Relaxed structures from a DFT study of the gas-phase reaction Hf(MeCp)2(CH3)2 + HOSiH2OSiH2OH → Hf(OSiH2OSiH2OH)(MeCp)2(CH3) + CH4; second reactant: a molecular model of a pair of neighbouring silanols, surface modeled: silica

They can include metastable forms and fragments. Learned potentials proposed many of the starting structures.

The reactants' complex (14 C, 26 H, 1 Hf, 3 O and 2 Si atoms, singlet), relaxed in ωB97X-D3(BJ):
46
pbc="F F F"
Hf -0.411 -0.225 -0.904
C -1.022 -1.847 0.56
H -1.967 -2.353 0.296
H -0.251 -2.641 0.574
H -1.16 -1.468 1.587
C 1.646 0.07 -0.011
H 2.287 -0.823 -0.106
H 2.204 0.94 -0.398
H 1.456 0.24 1.061
C -3.652 0.11 0.579
H -4.05 -0.576 -0.185
H -3.379 -0.483 1.463
H -4.465 0.795 0.87
C -2.478 0.891 0.061
C -1.371 1.357 0.82
H -1.189 1.155 1.876
C -0.536 2.129 -0.023
H 0.39 2.618 0.275
C -1.101 2.122 -1.32
H -0.699 2.629 -2.197
C -2.302 1.359 -1.266
H -2.986 1.18 -2.095
C 2.212 0.08 -3.292
H 2.082 1.172 -3.243
H 2.987 -0.205 -2.567
H 2.584 -0.168 -4.3
C 0.922 -0.64 -3.02
C 0.776 -1.9 -2.377
H 1.588 -2.485 -1.945
C -0.594 -2.255 -2.38
H -1.02 -3.163 -1.956
C -1.314 -1.205 -2.999
H -2.392 -1.173 -3.159
C -0.375 -0.214 -3.4
H -0.607 0.713 -3.925
O 3.578 0.999 2.622
H 3.391 0.513 1.808
Si 2.337 1.883 3.223
H 2.847 2.493 4.471
H 1.885 2.922 2.265
O 1.016 0.966 3.543
Si 0.68 -0.539 4.098
H -0.797 -0.594 4.241
H 1.375 -0.763 5.385
O 1.206 -1.717 3.087
H 0.672 -1.895 2.304
